Relaxed structures: Pm-3m CoAl(100) on F-43m YNiSb(100)

5 cells of CoAl(100) on 2 of YNiSb(100), with [02-1] along [001]; the film is strained by +0.2% and +0.2% in the plane and +0.1% along its normal. The learned potential PET-MAD placed the film on the substrate, for up to three pairs of terminations. DFT then relaxed up to 6 Å on each side of the interface, with the rest of the substrate held and the rest of the film rigid, and the same atoms of each slab alone.

The interface (25 Al, 25 Co, 14 Ni, 14 Sb and 14 Y atoms), relaxed in r2SCAN+rVV10:
92
Lattice="4.4633 4.4633 0 -4.4633 4.4633 0 0 0 48" pbc="T T F"
Ni -2.23 4.466 6.54
Sb -2.235 2.242 7.676
Y 0.083 4.466 7.722
Y 4.376 4.467 7.722
Sb -2.234 6.688 7.675
Ni 0 2.235 9.292
Ni 0 6.698 9.292
Y -2.234 2.239 10.854
Sb 0.006 4.463 10.857
Sb 4.453 4.464 10.857
Y -2.232 6.688 10.854
Ni -2.232 4.463 12.422
Ni 2.232 4.463 12.422
Y 0 0 14
Sb -2.232 2.232 14
Sb 2.232 2.232 14
Y 0 4.463 14
Ni 0 2.232 15.578
Ni 0 6.695 15.578
Sb 0 0 17.156
Y -2.232 2.232 17.156
Y 2.232 2.232 17.156
Sb 0 4.463 17.156
Ni -2.232 4.463 18.734
Ni 2.232 4.463 18.734
Y 0 0 20.312
Sb -2.232 2.232 20.312
Sb 2.232 2.232 20.312
Y 0 4.463 20.312
Ni 0 2.232 21.89
Ni 0 6.695 21.89
Y -2.228 6.692 23.424
Sb 0.001 0.006 23.493
Y -2.237 2.241 23.478
Sb -0.008 4.465 23.475
Ni 2.219 4.466 24.943
Ni -2.24 4.458 25.044
Sb 2.135 2.18 26.468
Sb -2.168 2.381 26.68
Y 0.143 4.692 26.695
Y 4.269 4.28 26.767
Ni 0.104 2.232 27.762
Co 0.388 6.66 28.8
Co 2.097 3.051 28.876
Co -3.157 4.905 28.97
Co 2.86 5.789 28.99
Co -0.752 3.947 29.066
Al 3.872 3.984 30.176
Al 1.131 4.829 30.233
Al 0.284 2.173 30.281
Al -2.462 3.065 30.349
Al -1.449 5.836 30.276
Co 2.067 3.091 31.711
Co -0.627 3.989 31.736
Co -3.297 4.872 31.724
Co 2.941 5.747 31.714
Co 0.268 6.658 31.735
Al 0.27 2.195 33.101
Al -2.402 3.083 33.117
Al 3.842 3.983 33.101
Al 1.165 4.867 33.106
Al -1.519 5.766 33.112
Co 2.057 3.086 34.531
Co -0.621 3.979 34.531
Co -3.299 4.872 34.531
Co 2.95 5.764 34.531
Co 0.271 6.657 34.531
Al 0.272 2.194 35.941
Al -2.406 3.086 35.941
Al 3.842 3.979 35.941
Al 1.164 4.872 35.941
Al -1.514 5.764 35.941
Co 2.058 3.087 37.34
Co -0.62 3.979 37.34
Co -3.298 4.872 37.34
Co 2.95 5.765 37.34
Co 0.272 6.657 37.34
Al 0.271 2.194 38.73
Al -2.407 3.086 38.73
Al 3.842 3.979 38.73
Al 1.164 4.872 38.73
Al -1.514 5.764 38.73
Co 2.056 3.087 40.182
Co -0.622 3.979 40.182
Co -3.3 4.872 40.182
Co 2.949 5.765 40.182
Co 0.271 6.657 40.182
Al 0.27 2.196 41.502
Al -2.408 3.089 41.502
Al 3.841 3.981 41.502
Al 1.163 4.874 41.502
Al -1.515 5.767 41.502

The strained slab of Pm-3m CoAl(100) alone (25 Al and 25 Co atoms), relaxed in r2SCAN+rVV10:
50
Lattice="4.4633 4.4633 0 -4.4633 4.4633 0 0 0 25.6" pbc="T T F"
Co 2.054 3.092 6.559
Co -0.63 3.985 6.559
Co -3.301 4.872 6.559
Co 2.941 5.764 6.559
Co 0.266 6.66 6.56
Al 0.266 2.197 7.817
Al -2.411 3.088 7.823
Al 3.838 3.982 7.823
Al 1.157 4.874 7.823
Al -1.52 5.769 7.823
Co 2.051 3.09 9.28
Co -0.627 3.981 9.28
Co -3.304 4.875 9.28
Co 2.945 5.767 9.28
Co 0.266 6.66 9.281
Al 0.266 2.196 10.661
Al -2.412 3.089 10.661
Al 3.837 3.982 10.661
Al 1.159 4.874 10.661
Al -1.519 5.767 10.661
Co 2.051 3.089 12.08
Co -0.626 3.982 12.08
Co -3.304 4.875 12.08
Co 2.944 5.767 12.08
Co 0.266 6.66 12.08
Al 0.266 2.196 13.49
Al -2.412 3.089 13.49
Al 3.837 3.982 13.49
Al 1.159 4.875 13.49
Al -1.519 5.767 13.49
Co 2.052 3.09 14.889
Co -0.626 3.982 14.889
Co -3.304 4.875 14.889
Co 2.945 5.768 14.889
Co 0.267 6.66 14.889
Al 0.266 2.197 16.279
Al -2.412 3.089 16.279
Al 3.836 3.982 16.279
Al 1.158 4.875 16.279
Al -1.52 5.767 16.279
Co 2.051 3.09 17.731
Co -0.627 3.982 17.731
Co -3.305 4.875 17.731
Co 2.943 5.768 17.731
Co 0.266 6.66 17.731
Al 0.265 2.199 19.051
Al -2.413 3.092 19.051
Al 3.836 3.984 19.051
Al 1.158 4.877 19.051
Al -1.52 5.769 19.051

The interface (25 Al, 25 Co, 14 Ni, 14 Sb and 14 Y atoms), relaxed in r2SCAN+rVV10:
92
Lattice="4.4633 4.4633 0 -4.4633 4.4633 0 0 0 50.4" pbc="T T F"
Ni -2.23 4.466 7.481
Sb -2.235 2.242 8.618
Sb -2.234 6.688 8.616
Y 0.083 4.466 8.663
Y 4.376 4.467 8.663
Ni 0 2.235 10.233
Ni 0 6.698 10.233
Y -2.234 2.239 11.795
Sb 0.006 4.463 11.798
Sb 4.453 4.464 11.798
Y -2.232 6.688 11.795
Ni -2.232 4.463 13.363
Ni 2.232 4.463 13.363
Y 0 0 14.941
Sb -2.232 2.232 14.941
Sb 2.232 2.232 14.941
Y 0 4.463 14.941
Ni 0 2.232 16.519
Ni 0 6.695 16.519
Sb 0 0 18.097
Y -2.232 2.232 18.097
Y 2.232 2.232 18.097
Sb 0 4.463 18.097
Ni -2.232 4.463 19.675
Ni 2.232 4.463 19.675
Y 0 0 21.253
Sb -2.232 2.232 21.253
Sb 2.232 2.232 21.253
Y 0 4.463 21.253
Ni 0 2.232 22.831
Ni 0 6.695 22.831
Y -2.226 2.237 24.39
Y 2.225 2.227 24.39
Sb -0.001 4.476 24.413
Sb -0.001 8.914 24.413
Ni -2.232 4.464 25.991
Ni 2.231 4.463 25.95
Sb -2.082 2.243 27.507
Sb 2.077 2.22 27.509
Y 0.05 4.682 27.593
Y -0.054 8.707 27.592
Ni -0.004 2.232 29.064
Al 1.778 3.128 30.389
Al -0.914 4.018 30.438
Al -3.562 4.909 30.438
Al 2.674 5.8 30.388
Al -0.007 6.695 30.393
Co -0.006 2.232 31.802
Co -2.693 3.121 31.829
Co 3.541 3.991 31.799
Co 0.911 4.936 31.798
Co -1.782 5.806 31.829
Al 1.777 3.127 33.234
Al -0.895 4.022 33.232
Al -3.58 4.905 33.233
Al 2.674 5.801 33.234
Al -0.006 6.695 33.243
Co -0.006 2.232 34.638
Co -2.684 3.125 34.654
Co 3.562 4.018 34.653
Co 0.889 4.909 34.653
Co -1.792 5.802 34.654
Al 1.779 3.125 36.055
Al -0.899 4.017 36.055
Al -3.577 4.91 36.055
Al 2.672 5.803 36.055
Al -0.006 6.695 36.055
Co -0.006 2.232 37.465
Co -2.684 3.125 37.465
Co 3.564 4.017 37.465
Co 0.886 4.91 37.465
Co -1.792 5.803 37.465
Al 1.778 3.125 38.863
Al -0.9 4.018 38.863
Al -3.578 4.91 38.863
Al 2.671 5.803 38.863
Al -0.007 6.696 38.863
Co -0.006 2.233 40.247
Co -2.684 3.126 40.247
Co 3.564 4.018 40.247
Co 0.886 4.911 40.247
Co -1.792 5.803 40.247
Al 1.778 3.126 41.692
Al -0.9 4.018 41.692
Al -3.578 4.911 41.692
Al 2.671 5.804 41.692
Al -0.007 6.696 41.692
Co -0.007 2.233 42.949
Co -2.685 3.125 42.949
Co 3.563 4.018 42.949
Co 0.885 4.911 42.949
Co -1.793 5.803 42.949

The strained slab of Pm-3m CoAl(100) alone (25 Al and 25 Co atoms), relaxed in r2SCAN+rVV10:
50
Lattice="4.4633 4.4633 0 -4.4633 4.4633 0 0 0 25.6" pbc="T T F"
Al 1.777 3.124 6.493
Al -0.901 4.017 6.493
Al -3.579 4.91 6.493
Al 2.669 5.802 6.493
Al -0.008 6.695 6.493
Co -0.009 2.232 7.824
Co -2.687 3.124 7.824
Co 3.562 4.017 7.824
Co 0.884 4.91 7.824
Co -1.794 5.802 7.824
Al 1.777 3.124 9.306
Al -0.901 4.017 9.306
Al -3.579 4.91 9.306
Al 2.669 5.802 9.306
Al -0.009 6.695 9.306
Co -0.008 2.232 10.727
Co -2.687 3.124 10.727
Co 3.562 4.017 10.727
Co 0.884 4.91 10.727
Co -1.794 5.802 10.727
Al 1.777 3.124 12.135
Al -0.901 4.017 12.135
Al -3.579 4.91 12.135
Al 2.669 5.802 12.135
Al -0.009 6.695 12.135
Co -0.008 2.232 13.544
Co -2.687 3.124 13.544
Co 3.562 4.017 13.544
Co 0.884 4.91 13.544
Co -1.794 5.802 13.544
Al 1.776 3.125 14.942
Al -0.902 4.017 14.942
Al -3.58 4.91 14.942
Al 2.669 5.803 14.942
Al -0.009 6.695 14.942
Co -0.009 2.232 16.327
Co -2.686 3.125 16.327
Co 3.562 4.018 16.327
Co 0.884 4.91 16.327
Co -1.794 5.803 16.327
Al 1.776 3.125 17.772
Al -0.902 4.018 17.772
Al -3.58 4.911 17.772
Al 2.668 5.803 17.772
Al -0.009 6.696 17.772
Co -0.01 2.232 19.029
Co -2.688 3.125 19.029
Co 3.561 4.018 19.029
Co 0.883 4.91 19.029
Co -1.795 5.803 19.029
